Relaxed structures: amorphous Al0.5P0.5O1.22N0.52 on 4H-SiC

The learned potential PET-MAD made the insulator by melting and quenching. DFT then relaxed each cell, the stacks only partly.

A cell of the glass alone (Al21N22O51P21), relaxed in r2SCAN:
115
Lattice="11.8775 -0.0095 0.2353 -0.0095 11.5801 -0.0043 0.2353 -0.0043 11.5535" pbc="T T T"
N 1.038 10.879 0.243
O 1.992 1.706 0.531
Al 3.848 2.03 0.632
N 8.77 4.698 0.603
O 8.262 8.635 0.557
Al 4.939 10.688 0.744
O 5.886 4.962 0.768
P 10.254 5.353 0.897
O 3.292 10.195 1.241
N 10.101 11.298 1.169
P 1.119 7.557 1.326
O 10.114 6.766 1.414
O 5.603 8.033 1.454
P 1.85 10.35 1.642
Al 7.261 4.925 1.886
N 1.229 6.142 1.883
O 11.027 4.528 1.957
Al 8.787 7.745 2.027
N 1.267 8.915 2.098
O 5.832 10.881 2.208
Al 1.226 1.768 2.281
O 4.098 2.256 2.265
P 10.158 0.656 2.447
O 11.341 1.603 2.475
N 1.452 3.501 2.557
P 0.653 4.79 2.585
N 7.445 6.624 2.556
O 1.635 11.545 2.602
O 8.837 1.367 2.687
O 6.868 3.461 2.849
P 5.998 7.384 2.822
O 9.762 8.824 3.002
N 4.837 6.422 3.233
Al 5.136 2.989 3.395
Al 7.568 2.043 3.737
Al 6.404 10.31 3.742
O 10.473 11.221 3.652
O 6.254 8.558 3.79
O 8.157 10.534 3.787
N 0.119 5.318 4.048
P 9.54 9.976 3.971
O 5.878 1.607 4.284
O 4.551 4.225 4.45
P 4.337 5.759 4.574
N 2.731 6.012 4.734
P 1.242 5.915 4.929
O 8.47 2.282 5.188
O 9.978 9.552 5.346
Al 4.91 0.682 5.604
N 6.219 10.907 5.594
O 7.575 4.475 5.906
N 5.035 6.268 5.931
O 3.489 11.283 5.917
O 0.69 6.565 6.189
O 4.198 2.158 6.361
P 8.39 3.246 6.368
O 7.575 8.779 6.421
O 4.969 8.949 6.493
P 6.354 9.697 6.605
O 9.803 3.673 6.719
Al 6.251 5.225 6.74
Al 9.2 9.404 6.907
Al 3.494 10.036 7.048
Al 4.219 7.399 7.138
O 2.641 8.49 7.057
O 8.784 10.996 7.442
O 7.757 2.601 7.593
O 5.432 3.947 7.57
Al 1.626 7.165 7.552
P 4.435 2.795 7.725
O 10.454 8.448 7.772
O 10.31 5.999 7.91
O 3.045 6.212 7.941
O 6.814 6.127 8.166
O 6.399 9.947 8.188
Al 10.299 4.279 8.275
O 3.174 3.454 8.358
N 5.095 1.747 8.723
P 10.653 7.24 8.69
N 0.372 7.029 8.916
N 5.057 7.837 8.886
N 4.018 10.332 8.854
Al 6.879 2.049 9.044
O 11.375 3.161 8.97
P 8.695 11.339 8.978
O 10.127 0.364 9.207
Al 3.325 5.009 9.177
P 5.27 9.442 9.293
P 6.017 6.622 9.369
O 9.079 4.553 9.546
Al 4.264 0.423 9.612
N 7.558 0.554 9.599
O 8.718 9.872 9.57
O 2.503 0.809 9.8
Al 10.745 1.844 9.841
N 5.055 5.405 9.964
O 9.891 7.433 9.998
O 1.931 5.414 10.233
P 0.791 6.414 10.385
N 7.043 3.448 10.519
O 6.987 7.039 10.469
Al 9.564 8.997 10.741
P 8.652 3.779 10.772
N 5.765 9.635 10.797
N 11.934 0.904 10.925
O 9.453 2.494 10.917
O 11.115 9.816 10.881
P 1.613 0.734 10.996
P 5.721 4.306 11.009
O 4.506 3.381 11.178
O 11.423 5.452 11.157
N 1.067 7.654 11.335
O 4.679 0.578 11.378
Al 6.794 8.364 11.607
P 11.467 11.056 11.678

A cell of the glass alone (Al21N22O51P21), relaxed in r2SCAN:
115
Lattice="11.3918 0.122 0.3346 0.122 11.9886 0.051 0.3346 0.051 11.943" pbc="T T T"
P 5.901 4.899 0.249
N 4.544 8.898 0.28
O 5.027 11.508 0.449
N 11.276 10.54 0.481
O 0.483 2.96 0.615
Al 1.414 1.525 0.84
P 4.09 2.746 0.756
P 10.595 11.926 0.767
O 7.28 4.87 0.929
P 5.397 7.629 0.875
P 0.152 4.39 0.966
N 6.936 8.228 0.965
N 4.907 3.968 1.196
P 4.424 10.393 1.212
O 2.839 10.605 1.322
O 10.043 4.686 1.392
O 9.422 8.851 1.435
O 0.09 0.497 1.572
P 8.246 7.965 1.639
O 9.333 12.048 1.631
N 2.993 2.077 1.665
Al 8.493 5.004 2.126
O 0.869 4.908 2.208
O 4.975 7.262 2.303
O 8.55 6.76 2.507
N 4.913 10.067 2.693
Al 10.069 0.411 3.134
O 2.536 8.075 3.306
Al 4.182 8.482 3.309
Al 2.729 1.942 3.506
O 8.088 4.245 3.616
N 1.074 2.485 3.831
Al 0.955 4.385 3.947
O 7.841 9.687 3.947
O 10.15 10.732 3.87
O 6.498 2.086 4.086
Al 6.015 10.228 4.13
N 9.802 1.857 4.161
Al 1.58 7.201 4.344
N 3.923 1.475 4.637
O 11.223 6.934 4.564
Al 8.129 2.612 4.684
P 9.115 9.996 4.718
P 5.445 1.268 4.897
N 2.12 5.502 4.904
N 5.253 8.684 4.856
P 11.031 2.54 5.025
O 10.768 4.115 4.997
Al 7.634 5.262 4.995
O 6.223 6.25 5.138
N 6.166 11.759 5.125
O 8.901 6.381 5.272
P 10.15 7.102 5.648
P 5.476 7.437 5.737
O 1.477 8.339 5.717
N 9.75 8.723 5.655
O 7.634 3.889 6.009
O 4.033 6.839 6.042
N 8.876 10.804 6.113
P 3.087 5.522 6.172
O 7.998 1.498 6.299
O 3.992 4.32 6.343
O 5.468 1.995 6.398
Al 7.45 11.892 6.434
N 11.084 1.989 6.516
O 2.027 2.619 6.863
P 1.04 9.099 6.902
Al 3.775 2.623 6.957
Al 6.992 2.684 7.06
O 10.605 6.756 7.068
O 6.136 7.832 7.117
P 9.687 9.738 7.056
P 0.559 2.593 7.308
N 11.236 10.154 7.289
O 2.424 5.955 7.507
O 11.479 4.164 7.885
O 6.769 11.523 7.971
N 2.015 8.937 8.115
N 8.965 9.242 8.287
Al 10.423 5.443 8.404
O 4.102 2.355 8.614
O 6.132 5.888 8.622
O 0.468 1.906 8.698
O 6.721 3.102 8.693
Al 2.855 7.231 8.655
P 5.944 7.405 8.712
O 8.829 5.061 8.834
O 1.216 11.278 9.073
N 4.479 7.809 9.16
Al 7.245 4.695 9.283
P 1.494 9.819 9.475
P 6.452 11.398 9.454
N 7.009 8.145 9.591
O 5.208 10.57 9.634
Al 5.398 2.302 9.707
P 8.219 9.132 9.675
Al 0.744 0.744 9.93
O 11.134 6.088 9.907
O 6.279 0.785 10.017
O 2.013 6.803 10.129
O 11.567 9.256 10.118
O 7.685 10.619 10.085
Al 4.409 9.194 10.423
N 2.636 9.716 10.549
P 0.663 6.401 10.682
O 6.461 4.208 10.839
O 9.153 8.848 10.83
O 1.915 0.583 11.33
O 4.44 2.345 11.272
O 10.73 0.892 11.416
O 1.037 5.167 11.624
Al 10.695 9.106 11.713
N 5.676 6.388 11.896
Al 2.091 10.768 11.931
O 11.426 7.488 11.992

A cell of the glass alone (Al21N22O51P21), relaxed in r2SCAN:
115
Lattice="11.9242 -0.0818 -0.0701 -0.0818 11.8551 0.0469 -0.0701 0.0469 11.5613" pbc="T T T"
N 0.811 2.237 0.006
N 7.961 2.056 0.086
O 1.401 11.194 0.328
Al 5.478 6.773 0.369
O 2.292 8.046 0.411
O 10.716 3.533 0.52
P 0.31 3.761 0.512
O 11.072 6.712 0.728
O 3.577 10.164 0.768
O 10.232 10.172 0.852
Al 8.401 10.313 0.89
P 10.382 11.695 1.021
Al 1.214 0.807 1.249
O 8.454 4.732 1.269
O 4.642 8.01 1.316
P 3.291 8.688 1.346
P 7.986 1.482 1.5
N 8.997 0.143 1.626
O 6.729 6.461 1.561
O 1.055 3.954 1.832
O 7.619 9.14 1.803
O 11.633 0.21 1.856
O 6.65 0.904 2.049
Al 9.772 3.672 1.982
O 6.004 4.205 2.067
P 7.259 5.131 2.1
Al 10.834 6.625 2.494
O 2.303 0.723 2.579
O 8.38 2.552 2.658
O 10.743 4.925 2.839
O 2.722 8.749 2.756
O 10.907 2.476 2.895
O 3.842 2.557 3.024
Al 0.602 4.843 3.32
O 0.579 6.736 3.271
Al 8.198 8.612 3.304
Al 4.979 3.811 3.414
N 9.425 7.247 3.45
P 3.365 1.194 3.537
O 4.562 0.238 3.607
Al 6.116 1.009 3.652
N 7.74 5.109 3.685
O 2.352 4.834 3.787
Al 1.773 7.843 3.979
O 8.551 10.152 4.176
P 10.933 2.453 4.393
O 6.135 2.688 4.375
P 8.562 6.32 4.494
Al 7.94 3.422 4.58
O 7.187 0.314 4.8
N 7.391 7.569 4.781
O 11.37 1.08 4.87
N 0.171 3.717 4.906
N 4.598 4.808 4.925
O 2.838 1.252 4.967
O 9.572 2.834 4.977
P 3.105 5.375 5.005
O 2.925 6.905 4.99
O 0.93 9.001 4.975
P 7.964 11.005 5.274
N 9.148 5.695 5.814
Al 5.589 3.649 6.018
N 6.913 9.918 6.007
P 1.211 3.564 6.103
P 7.552 8.331 6.154
O 9.007 11.513 6.226
Al 10.806 0.228 6.284
N 7.326 3.888 6.323
N 2.322 4.72 6.371
P 0.644 9.409 6.434
N 11.491 10.494 6.571
Al 2.993 1.57 6.675
O 8.982 8.439 6.667
O 4.313 2.808 6.93
N 1.378 2.35 6.992
P 8.473 4.812 7.021
O 2.035 9.672 7.044
O 11.816 8.192 7.134
O 10.588 1.549 7.369
N 6.488 8.098 7.411
Al 10.377 9.248 7.41
P 6.137 9.689 7.473
O 4.713 10.111 7.609
N 9.576 3.929 7.787
O 3.057 0.373 7.97
Al 3.321 3.949 8.011
O 7.866 5.806 8.081
Al 3.034 10.466 8.199
P 9.851 2.499 8.301
O 6.981 10.428 8.544
O 4.367 5.188 8.682
O 9.539 10.102 8.723
O 8.708 1.682 8.927
Al 7.091 7.114 8.926
O 2.84 2.95 9.284
Al 2.462 1.322 9.442
O 3.179 7.192 9.412
O 0.73 0.825 9.532
O 10.973 2.638 9.511
P 8.24 9.932 9.524
O 8.029 8.432 9.737
P 4.31 6.229 9.829
N 2.514 9.932 9.887
N 5.738 6.952 10.091
N 0.256 7.562 10.126
Al 1.936 8.167 10.191
P 11.674 1.508 10.355
Al 8.614 0.935 10.517
O 3.348 0.382 10.713
N 8.033 10.921 10.711
N 10.493 0.648 11.044
N 0.55 5.033 11.074
P 2.624 10.896 11.148
P -0.026 6.485 11.158
O 4.067 5.73 11.288

A cell of the glass alone (Al21N22O51P21), relaxed in r2SCAN:
115
Lattice="11.2649 -0.1841 0.1747 -0.1841 11.7079 0.1137 0.1747 0.1137 11.4872" pbc="T T T"
Al 8.993 9.007 0.265
O 7.666 0.519 0.891
O 1.721 0.09 1.024
N 6.614 4.977 0.953
P 1.954 10.366 0.952
N 3.57 10.093 1.061
N 2.853 3.226 1.177
O 0.126 2.177 1.419
Al 1.814 1.724 1.611
O 10.943 6.849 1.613
O 1.13 9.393 1.734
O 8.878 2.445 1.893
O 10.445 4.285 1.893
O 4.199 5.275 1.854
O 9.524 9.069 1.928
P 8.312 1.015 2.22
P 10.393 2.847 2.332
P 2.951 4.426 2.258
P 5.8 5.022 2.283
O 1.731 5.307 2.311
O 9.562 0.19 2.451
Al 0.037 5.758 2.621
P 4.257 10.056 2.61
Al 11.027 8.369 2.655
N 5.686 10.662 2.65
O 5.897 3.719 3.081
O 4.186 8.612 3.146
Al 9.271 10.283 3.149
O 2.431 1.423 3.202
O 5.903 6.252 3.186
N 7.247 1.022 3.398
O 3.115 10.789 3.492
O 3.31 3.964 3.702
O 10.513 2.625 3.826
O 0.407 7.381 3.765
Al 4.648 7.176 4.013
P 6.558 11.078 3.957
P 2.552 0.294 4.223
N 10.539 9.487 4.161
Al 6.745 2.706 4.301
N 7.858 10.22 4.273
N 10.401 5.269 4.465
O 7.854 7.427 4.558
N 3.086 6.474 4.689
N 0.969 11.556 4.832
O 8.091 3.49 4.9
Al 9.735 3.688 5.059
P 3.206 4.862 5.119
P 10.837 6.6 5.152
P 0.228 10.226 5.194
N 5.531 11.16 5.185
N 3.477 0.841 5.407
Al 8.962 9.079 5.408
P 5.015 0.783 5.454
O 1.853 4.239 5.546
O 1.264 9.142 5.623
O 5.573 7.299 5.673
N 5.862 2.045 5.801
P 7.139 7.201 5.832
O 9.93 7.55 5.882
Al 2.109 7.614 5.855
N 4.38 4.654 6.097
O 0.653 6.494 6.12
N 10.264 10.247 6.463
O 10.51 3.512 6.683
Al 0.669 4.734 6.672
O 7.359 5.962 6.718
O 7.599 8.475 6.682
Al 4.464 6.255 6.887
N 3.246 7.573 7.276
O 7.151 0.323 7.489
Al 6.683 2.043 7.495
O 10.116 0.81 7.76
O 8.073 2.971 7.931
P 10.109 10.987 7.904
Al 9.758 2.57 8.064
O 1.008 5.037 8.32
Al 7.675 8.744 8.449
Al 7.095 5.696 8.458
O 5.268 5.969 8.515
N 8.743 10.282 8.478
O 5.33 2.092 8.648
O 0.021 10.853 8.673
P 2.931 8.03 8.778
O 1.464 8.494 8.826
P 7.362 11.168 8.78
O 6.431 9.922 8.913
O 7.72 7.191 9.176
O 3.827 9.23 9.251
O 10.693 3.217 9.464
P 0.422 4.542 9.662
N 3.131 6.839 9.827
Al 0.605 9.646 9.777
N 7.699 0.357 9.954
P 4.803 1.689 10.036
O 7.234 4.855 9.979
P 4.497 6.139 10.022
O 4.772 0.145 10.13
N 3.326 2.203 10.334
O 10.838 5.519 10.439
N 4.36 4.636 10.637
Al 3.931 10.312 10.595
N 1.58 4.183 10.657
O 5.575 6.925 10.793
P 3.016 3.639 10.935
O 10.691 8.555 10.867
O 1.99 10.243 10.869
O 5.821 2.278 11.073
Al 6.136 3.99 11.091
Al 7.3 6.388 11.079
P 8.086 11.322 11.318
O 9.578 10.99 11.384
Al 10.453 6.853 11.47
O 8.711 7.289 11.642
O 7.512 9.9 11.615

A cell of the glass alone (Al21N22O51P21), relaxed in r2SCAN:
115
Lattice="12.1544 -0.0457 0.5279 -0.0457 11.5944 0.2773 0.5279 0.2773 11.6574" pbc="T T T"
O 1.615 1.35 0.484
P 6.92 8.992 0.73
O 0.425 8.371 0.838
Al 6.706 6.173 0.941
N 4.857 6.429 0.918
Al 1.108 6.739 1.129
N 3.791 8.566 1.166
O 3.527 11.45 1.213
P 2.208 0.316 1.434
O 6.166 10.137 1.52
N 7.238 7.791 1.769
O 8.55 2.297 1.89
P 0.167 9.384 1.936
Al 4.435 10.117 1.915
N 1.059 10.749 1.959
P 3.964 7.18 2.108
O 7.439 5.084 2.185
N 0.088 5.707 2.309
N 2.533 6.498 2.283
O 10.931 10.047 2.503
O 2.417 0.932 2.847
O 11.717 1.575 2.922
O 1.245 3.444 3.042
P 8.046 2.371 3.245
Al 1.769 5.194 3.288
O 0.296 8.618 3.278
O 9.636 5.849 3.353
Al 11.661 11.443 3.374
P 8.086 5.361 3.501
N 4.706 7.595 3.501
Al 6.603 7.879 3.497
O 6.669 1.877 3.605
P 11.071 5.302 3.718
O 3.842 10.248 3.66
P 12.193 2.593 3.967
N 10.874 3.683 4.051
Al 3.233 0.116 4.203
N 8.256 3.873 4.16
O 7.397 6.42 4.307
O 9.134 1.783 4.376
O 7.328 9.214 4.418
Al 3.649 8.697 4.597
O 2.436 5.156 4.85
Al 0.245 9.26 4.931
P 9.544 3.203 5
O 11.891 10.961 5.037
O 4.409 1.119 5.056
Al 5.748 2.251 5.086
O 5.091 3.817 5.214
O 11.41 5.833 5.191
O 12.265 1.953 5.332
O 1.988 8.922 5.362
Al 0.354 0.431 5.717
Al 3.463 4.088 5.667
P 7.701 9.557 5.869
O 4.671 8.882 5.978
O 9.231 9.514 6.099
N 2.139 11.61 6.059
N 7.074 10.965 6.257
O 6.931 1.858 6.407
O 9.697 3.412 6.424
O 9.345 6.396 6.427
O 11.344 7.945 6.392
P 10.846 6.496 6.484
Al 3.332 1.262 6.553
O 2.854 2.885 6.692
P 7.64 0.558 6.832
N 7.053 8.325 6.79
O 9.273 0.585 6.862
Al 1.85 9.953 6.886
P 5.46 8.409 7.2
O 12.119 10.062 7.23
O 11.517 5.767 7.645
O 4.976 7.028 7.64
Al 8.248 7.19 7.601
Al 10.352 9.479 7.551
O 4.437 0.674 7.81
O 12.159 1.138 7.859
O 5.303 9.45 8.285
O 9.479 8.17 8.43
O 2.468 9.455 8.351
P 9.347 0.397 8.542
N 7.671 0.607 8.518
O 11.697 3.488 8.546
O 2.723 5.786 8.946
N 7.73 6.136 8.94
P 11.563 1.952 9.008
N 9.788 10.504 9.037
P 11.37 4.938 9.121
Al 4.341 6.393 9.22
P 4.181 0.717 9.328
N 10.04 1.601 9.256
Al 6.805 1.999 9.291
Al 3.861 9.41 9.332
O 7.358 3.574 9.39
O 2.855 1.424 9.504
N 9.938 5.007 9.659
N 5.29 5.044 9.826
P 6.8 5.001 9.801
O 5.314 1.534 9.981
P 1.73 5.394 10.039
N 12.427 5.542 10.031
Al 9.195 9.047 10.085
P 8.877 6.043 10.167
O 4.091 10.921 10.21
O 12.375 1.849 10.3
N 4.174 7.883 10.297
Al 1.765 2.267 10.538
O 1.998 3.961 10.53
O 9.373 7.373 10.782
N 7.746 5.398 11.17
N 6.535 8.703 11.167
O 1.889 6.297 11.262
P 5.115 8.057 11.548
O 8.678 9.831 11.621

A cell of the glass alone (Al21N22O51P21), relaxed in r2SCAN:
115
Lattice="11.54 0.1535 0.1789 0.1535 11.6072 0.0279 0.1789 0.0279 11.6619" pbc="T T T"
O 4.667 1.27 0.104
O 8.762 2.534 0.202
P 0.579 2.561 0.233
O 5.957 5.471 0.242
N 1.233 5.774 0.594
Al 3.743 11.531 0.599
P 6.017 9.405 0.738
O 11.234 1.644 0.99
O 8.783 5.325 1.102
Al 2.649 7.096 1.131
O 4.73 10.111 1.061
N 3.543 5.333 1.214
Al 9.484 1.23 1.327
N 1.638 3.154 1.443
O 9.626 7.606 1.431
P 5.127 5.398 1.523
Al 10.4 9.214 1.456
N 2.4 0.529 1.721
P 2.03 4.785 1.691
O 6.81 9.002 1.968
P 9.266 6.31 2.181
O 10.164 10.964 2.153
O 5.4 6.639 2.34
P 2.325 1.864 2.412
O 5.613 4.125 2.36
O 3.767 2.587 2.564
N 2.709 7.836 2.693
O 8.938 1.838 2.818
O 10.537 5.717 2.801
Al 6.666 7.654 3.076
O 11.115 9.061 3.096
N 1.804 5.209 3.235
N 8.097 6.52 3.218
O 6.121 1.875 3.287
P 5.062 2.946 3.322
P 10.83 10.489 3.579
O 0.562 11.14 3.662
O 1.599 2.006 3.757
P 2.481 6.901 3.896
Al 7.803 2.112 4.047
Al 11.644 5.771 4.144
Al 7.67 5.413 4.621
O 4.653 3.365 4.699
O 7.468 3.695 4.749
N 1.016 7.085 4.659
Al 0.707 0.848 4.755
N 6.161 8.041 4.757
N 9.871 10.499 4.856
O 5.874 5.546 5.025
N 3.602 6.764 5.02
O 8.176 0.957 5.348
O 10.575 5.19 5.44
P 5.116 6.96 5.355
O 10.63 1.247 5.57
P 9.47 0.227 5.702
Al 5.811 3.919 5.997
N 8.252 6.231 6.128
P 0.552 7.612 6.119
O 1.639 0.759 6.219
Al 7.225 7.78 6.306
P 9.794 6.096 6.445
N 10.482 7.562 6.361
O 0.542 9.109 6.482
O 4.086 0.968 6.613
O 6.304 2.621 6.976
N 5.515 7.216 6.95
O 1.277 6.703 7.124
Al 10.216 9.304 7.131
P 2.701 1.056 7.241
O 8.217 8.843 7.241
N 9.591 11.202 7.276
O 4.953 4.768 7.382
Al 5.618 1.199 7.512
O 7.092 11.657 7.647
O 10.01 5.481 7.844
O 2.437 2.389 7.962
P 5.047 6.13 8.056
P 8.435 11.664 8.341
O 2.755 11.517 8.353
Al 1.995 6.391 8.64
O 3.695 6.501 8.64
O 4.702 9.935 8.842
Al 8.427 8.692 8.94
O 10.225 8.778 8.937
O 8.619 1.39 9.007
N 4.827 0.891 9.23
O 6.031 6.157 9.226
P 4.021 11.137 9.321
O 1.554 8 9.396
Al 2.447 3.221 9.532
Al 9.455 5.776 9.451
N 8.308 10.51 9.535
N 1.621 4.888 9.67
O 8.838 4.256 10.093
N 8.412 7.231 10.056
Al 8.182 2.58 10.24
O 4.072 3.163 10.218
O 6.456 2.545 10.333
P 5.041 1.986 10.417
N 10.911 6.292 10.574
Al 10.243 8.029 10.611
O 1.584 2.149 10.695
Al 6.733 6.745 10.709
O 3.304 11.06 10.681
P 1.52 8.481 10.801
P 0.599 5.239 10.885
P 8.523 10.636 11.104
O 6.055 8.269 11.428
O 2.846 8.337 11.499
O 9.037 0.245 11.597
N 11.417 4.02 11.648
N 11.731 8.937 11.639
O 9.298 9.41 11.615
Al 9.59 4.155 11.734
O 7.075 10.585 11.737
